Relaxed surfaces of Sc2Ni3Ge4 (Cmce)

Miller indices refer to the conventional cell with roughly a = 5.5 Å, b = 14.1 Å, c = 7.1 Å. A slab's termination, or an adsorbate's site, needn't be the most stable one. Unless it was free, the lattice is the bulk crystal's, which may come from another functional.

A (101) slab with C added as an adsorbate (1 C, 32 Ge, 24 Ni and 16 Sc atoms), relaxed in RPBE with the first 36 atoms held:
73
Lattice="9.0118 0 0 0 14.1915 0 0 0 22.2482" pbc="T T F"
Ge 8.612 0.665 6.278
Ge 3.402 6.523 6.292
Ge 7.908 7.669 6.292
Ge 4.106 13.526 6.278
Sc 5.893 1.599 6.419
Sc 1.387 12.592 6.419
Ge 1.538 4.438 6.518
Ge 6.044 9.753 6.518
Ge 6.405 4.32 6.63
Ge 1.899 9.871 6.63
Ni 8.519 3.1 6.721
Ni 4.013 11.091 6.721
Ni 3.99 4.165 6.783
Ni 5.735 6.609 6.845
Ni 1.229 7.583 6.845
Ni 8.496 10.026 6.783
Sc 2.257 1.533 7.056
Sc 6.763 12.658 7.056
Sc 8.388 5.514 8.281
Sc 3.882 8.677 8.281
Ge 4.436 2.589 8.582
Ge 8.942 11.602 8.582
Ni 4.662 0.043 8.744
Ge 2.091 6.292 8.706
Ge 6.597 7.9 8.706
Ni 0.156 14.148 8.744
Ge 6.965 0.781 8.847
Ge 2.459 13.411 8.847
Ge 0.277 2.483 8.905
Ni 6.899 3.213 8.906
Ni 2.34 3.877 8.868
Ni 6.846 10.315 8.868
Ni 2.393 10.978 8.906
Ge 4.783 11.709 8.905
Sc 4.869 5.489 9.155
Sc 0.363 8.703 9.155
Sc 2.437 1.585 10.578
Sc 6.966 12.594 10.575
Ge 0.365 6.367 10.685
Ni 0.276 3.923 10.807
Ge 2.59 9.554 10.835
Ni 4.95 10.278 10.809
Ni 4.847 3.225 10.87
Ni 0.553 11.004 10.876
Ge 5.211 0.795 11.043
Ge 6.925 4.569 10.972
Ni 2.687 7.026 11.02
Ge 4.958 7.84 11.01
Ge 0.723 13.405 11.042
Ge 7.402 9.699 11.145
Ge 2.676 4.486 11.223
Sc 7.933 1.557 11.443
Sc 3.465 12.595 11.441
Ni 7.275 7.086 11.594
Sc 4.743 5.517 12.749
Sc 0.573 8.886 12.782
Ni 1.587 0.487 12.909
Ni 3.293 2.817 12.936
Ni 7.87 11.333 12.904
Ni 6.087 13.668 12.89
Ni 3.3 10.25 13.019
Ge 0.913 2.828 13.083
Ni 7.763 3.822 13.109
Ge 5.461 11.345 13.091
Ge 5.738 2.534 13.186
Sc 0.836 5.772 13.279
Ge 1.33 11.719 13.25
Ge 3.217 7.825 13.427
Ge 3.908 0.488 13.483
C 8.232 7.402 13.527
Sc 6.214 8.573 13.52
Ge 8.404 13.679 13.495
Ge 7.11 5.905 14.052

A (101) slab with C added as an adsorbate (1 C, 32 Ge, 24 Ni and 16 Sc atoms), relaxed in RPBE with the first 36 atoms held:
73
Lattice="9.0118 0 0 0 14.1915 0 0 0 22.2482" pbc="T T F"
Ge 8.612 0.665 6.278
Ge 3.402 6.523 6.292
Ge 7.908 7.669 6.292
Ge 4.106 13.526 6.278
Sc 5.893 1.599 6.419
Sc 1.387 12.592 6.419
Ge 1.538 4.438 6.518
Ge 6.044 9.753 6.518
Ge 6.405 4.32 6.63
Ge 1.899 9.871 6.63
Ni 8.519 3.1 6.721
Ni 4.013 11.091 6.721
Ni 3.99 4.165 6.783
Ni 5.735 6.609 6.845
Ni 1.229 7.583 6.845
Ni 8.496 10.026 6.783
Sc 2.257 1.533 7.056
Sc 6.763 12.658 7.056
Sc 8.388 5.514 8.281
Sc 3.882 8.677 8.281
Ge 4.436 2.589 8.582
Ge 8.942 11.602 8.582
Ni 4.662 0.043 8.744
Ge 2.091 6.292 8.706
Ge 6.597 7.9 8.706
Ni 0.156 14.148 8.744
Ge 6.965 0.781 8.847
Ge 2.459 13.411 8.847
Ge 0.277 2.483 8.905
Ni 6.899 3.213 8.906
Ni 2.34 3.877 8.868
Ni 6.846 10.315 8.868
Ni 2.393 10.978 8.906
Ge 4.783 11.709 8.905
Sc 4.869 5.489 9.155
Sc 0.363 8.703 9.155
Sc 2.466 1.594 10.587
Sc 6.935 12.606 10.584
Ge 4.904 7.927 10.831
Ni 5.086 3.196 10.897
Ni 0.51 3.839 10.873
Ge 7.129 4.589 10.861
Ge 2.499 9.543 10.889
Ni 4.892 10.348 10.855
Ni 0.481 10.952 10.904
Ge 5.219 0.795 11.03
Ge 0.443 6.257 10.953
Ni 2.743 7.024 10.984
Ge 0.684 13.358 11.025
Ge 3.048 4.502 11.122
Ge 7.374 9.743 11.118
Ni 7.227 7.207 11.16
Sc 7.976 1.53 11.426
Sc 3.378 12.611 11.432
Sc 5.352 5.768 12.72
Sc 0.246 8.457 12.784
Ni 1.6 0.36 12.886
Ni 3.419 2.969 12.938
Ni 7.722 11.318 12.922
Ni 6.138 13.828 12.923
Ni 7.844 3.703 12.992
Ni 3.226 10.302 13.027
Ge 1.002 2.667 13.086
Ge 5.321 11.617 13.146
C 7.073 7.342 13.243
Ge 5.803 2.5 13.272
Sc 5.751 8.956 13.316
Ge 1.179 11.552 13.261
Sc 1.809 5.37 13.357
Ge 3.12 7.836 13.427
Ge 3.899 0.532 13.468
Ge 8.44 13.641 13.512
Ge 8.187 5.883 13.69

A (101) slab (32 Ge, 24 Ni and 16 Sc atoms), relaxed in RPBE with the first 36 atoms held:
72
Lattice="9.0118 0 0 0 14.1915 0 0 0 22.2482" pbc="T T F"
Ge 8.612 0.665 6.278
Ge 3.402 6.523 6.292
Ge 7.908 7.669 6.292
Ge 4.106 13.526 6.278
Sc 5.893 1.599 6.419
Sc 1.387 12.592 6.419
Ge 1.538 4.438 6.518
Ge 6.044 9.753 6.518
Ge 6.405 4.32 6.63
Ge 1.899 9.871 6.63
Ni 8.519 3.1 6.721
Ni 4.013 11.091 6.721
Ni 3.99 4.165 6.783
Ni 5.735 6.609 6.845
Ni 1.229 7.583 6.845
Ni 8.496 10.026 6.783
Sc 2.257 1.533 7.056
Sc 6.763 12.658 7.056
Sc 8.388 5.514 8.281
Sc 3.882 8.677 8.281
Ge 4.436 2.589 8.582
Ge 8.942 11.602 8.582
Ni 4.662 0.043 8.744
Ge 2.091 6.292 8.706
Ge 6.597 7.9 8.706
Ni 0.156 14.148 8.744
Ge 6.965 0.781 8.847
Ge 2.459 13.411 8.847
Ge 0.277 2.483 8.905
Ni 6.899 3.213 8.906
Ni 2.34 3.877 8.868
Ni 6.846 10.315 8.868
Ni 2.393 10.978 8.906
Ge 4.783 11.709 8.905
Sc 4.869 5.489 9.155
Sc 0.363 8.703 9.155
Sc 2.463 1.604 10.591
Sc 6.969 12.587 10.592
Ni 0.428 3.882 10.84
Ge 7.054 4.613 10.844
Ge 2.547 9.578 10.843
Ni 4.934 10.308 10.839
Ni 4.986 3.223 10.878
Ge 0.372 6.314 10.897
Ge 4.877 7.876 10.898
Ni 0.48 10.969 10.878
Ge 5.239 0.806 11.042
Ni 2.674 7.053 11.005
Ni 7.18 7.138 11.006
Ge 0.733 13.385 11.042
Ge 2.891 4.509 11.164
Ge 7.396 9.682 11.164
Sc 7.953 1.579 11.466
Sc 3.447 12.611 11.465
Sc 5.073 5.563 12.69
Sc 0.567 8.628 12.689
Ni 1.598 0.485 12.903
Ni 6.104 13.705 12.903
Ni 3.334 2.929 12.96
Ni 7.822 3.995 13.03
Ni 3.315 10.197 13.029
Ni 7.839 11.262 12.961
Ge 0.921 2.773 13.114
Ge 5.426 11.417 13.113
Ge 5.788 2.661 13.231
Ge 1.282 11.53 13.231
Sc 1.434 5.495 13.328
Sc 5.94 8.695 13.329
Ge 3.931 0.573 13.455
Ge 7.729 6.43 13.47
Ge 3.224 7.761 13.468
Ge 8.437 13.617 13.455
